Relaxed structures from a DFT study of the aqueous cleavage of the Si-O bond of Si(OSi(OH)3)(OH)2-OSi(OH)3 (a cluster model of SiO2) by H3PO4; 3 further explicit waters

They can include metastable forms and fragments. Learned potentials proposed many of the starting structures.

The reactants' complex (17 H, 17 O, 1 P and 3 Si atoms, singlet), relaxed in B3LYP-D4 in a continuum of water:
38
pbc="F F F"
O 0.381 1.894 -1.125
Si 1.82 1.092 -1.189
O 3.025 1.881 -0.45
O 2.23 0.96 -2.762
O 1.619 -0.372 -0.497
Si 0.811 -1.771 -0.343
O 1.699 -3.035 -0.856
O -0.506 -1.814 -1.301
O 0.429 -1.93 1.231
Si 0.165 -1.207 2.661
O -1.421 -1.414 3.07
O 0.394 0.401 2.594
O 1.188 -1.903 3.714
O -2.528 -0.046 -0.881
P -2.607 0.76 0.399
O -3.723 1.863 0.122
O -3.238 -0.098 1.571
O -1.309 1.388 0.847
O -1.47 1.19 -2.84
O 2.846 1.683 2.218
O 0.069 -0.646 -3.798
H -0.212 1.75 -0.331
H 3.023 1.843 0.547
H 1.613 0.435 -3.314
H 2.574 -3.192 -0.47
H -1.266 -1.205 -1.107
H -1.761 -2.314 3.203
H -0.233 0.883 1.981
H 1.146 -1.67 4.654
H -0.735 1.62 -2.29
H -3.851 2.504 0.843
H -2.59 -0.596 2.141
H -1.997 0.675 -2.112
H -0.978 0.481 -3.38
H 3.538 1.114 2.589
H 2.003 1.207 2.396
H -0.118 -1.303 -3.09
H -0.03 -1.111 -4.644

The products' complex (17 H, 17 O, 1 P and 3 Si atoms, singlet), relaxed in B3LYP-D4 in a continuum of water:
38
pbc="F F F"
O -1.034 -3.027 3.035
Si -0.899 -2.136 1.678
O -2.327 -1.979 0.89
O 0.168 -2.954 0.77
O -0.371 -0.629 2.05
Si 0.311 0.755 1.575
O 1.19 1.46 2.753
O -0.806 1.781 0.998
O -1.071 -1.582 -4.053
Si -1.163 -1.447 -2.426
O 0.245 -1.838 -1.693
O -2.3 -2.472 -1.864
O -1.655 0.078 -2.105
O 2.242 2.153 -1.149
P 2.49 0.676 -0.68
O 1.414 0.369 0.424
O 3.879 0.694 0.016
O 2.415 -0.337 -1.762
O -0.292 2.406 -1.716
O 3.89 1.978 2.234
O -3.011 0.531 0.211
H -1.639 -2.739 3.734
H -2.705 -1.07 0.769
H 0.285 -2.625 -0.157
H 0.753 1.885 3.507
H -3.899 0.918 0.187
H 1.062 -1.268 -1.774
H -2.425 -2.469 -0.889
H -1.061 0.868 -2.098
H 1.305 2.329 -1.485
H -1.702 1.401 0.77
H 3.935 1.214 0.904
H -0.638 3.193 -2.166
H -0.588 2.464 -0.782
H 4.462 1.563 2.899
H 2.971 1.842 2.556
H -2.716 0.414 -0.726
H -0.717 -2.399 -4.435

An intermediate (17 H, 17 O, 1 P and 3 Si atoms, singlet), relaxed in B3LYP-D4 in a continuum of water:
38
pbc="F F F"
O -0.796 -3.568 -0.335
Si -0.046 -2.244 -0.932
O 1.004 -2.75 -2.082
O -1.098 -1.207 -1.657
O 0.854 -1.463 0.16
Si 0.59 -0.345 1.359
O 0.93 -0.642 2.954
O 2.195 0.312 1.07
O -0.216 1.027 0.929
Si -0.464 2.606 0.81
O -0.428 3.106 -0.731
O -1.96 2.774 1.493
O 0.626 3.532 1.607
O -3.47 -1.887 2.241
P -2.587 -0.813 1.727
O -2.8 0.493 2.593
O -2.951 -0.386 0.212
O -1.11 -1.186 1.629
O 2.607 0.792 -1.348
O 3.404 -1.427 -2.381
O 0.216 1.1 -2.417
H -1.307 -3.464 0.482
H 0.691 -3.277 -2.832
H -1.856 -0.894 -1.113
H 0.197 -1.031 3.45
H 2.453 1.045 1.648
H -0.253 2.417 -1.423
H -2.347 3.644 1.674
H 0.639 3.502 2.576
H 1.706 0.936 -1.779
H -2.501 1.359 2.198
H -3.9 -0.263 0.037
H 2.974 -0.078 -1.747
H 2.449 0.618 -0.313
H 2.6 -1.991 -2.298
H 4.086 -1.869 -1.851
H -0.318 0.287 -2.235
H 0.189 1.235 -3.377

An intermediate (17 H, 17 O, 1 P and 3 Si atoms, singlet), relaxed in B3LYP-D4 in a continuum of water:
38
pbc="F F F"
O -1.915 2.078 2.736
Si -0.334 1.886 2.315
O 0.502 3.231 2.646
O 0.337 0.618 3.103
O -0.448 1.55 0.736
Si 0.192 1.135 -0.715
O -0.506 1.69 -2.101
O 1.372 -0.026 -0.735
O -1.162 -0.253 -0.781
Si -2.076 -0.869 0.474
O -3.132 0.177 1.111
O -2.897 -2.063 -0.274
O -1.056 -1.398 1.637
O 1.405 2.443 -0.723
P 2.79 2.683 -0.086
O 3.52 1.281 -0.085
O 3.613 3.619 -1.065
O 2.775 3.339 1.247
O -1.053 -1.554 -2.93
O -0.367 -3.949 -1.803
O 0.902 -2.527 0.162
H -2.165 2.129 3.671
H 1.38 3.334 2.186
H -0.038 -0.242 2.819
H -0.049 2.448 -2.495
H -1.133 -4.446 -1.472
H -2.825 0.882 1.726
H -3.519 -2.606 0.232
H -0.289 -1.915 1.275
H -1.17 -0.776 -1.686
H 2.86 0.563 -0.335
H 3.719 3.282 -1.973
H -0.848 -2.475 -2.633
H 0.51 -3.128 -0.519
H -1.903 -1.609 -3.395
H 0.147 -4.59 -2.321
H 1.176 -0.961 -0.468
H 1.68 -2.983 0.517
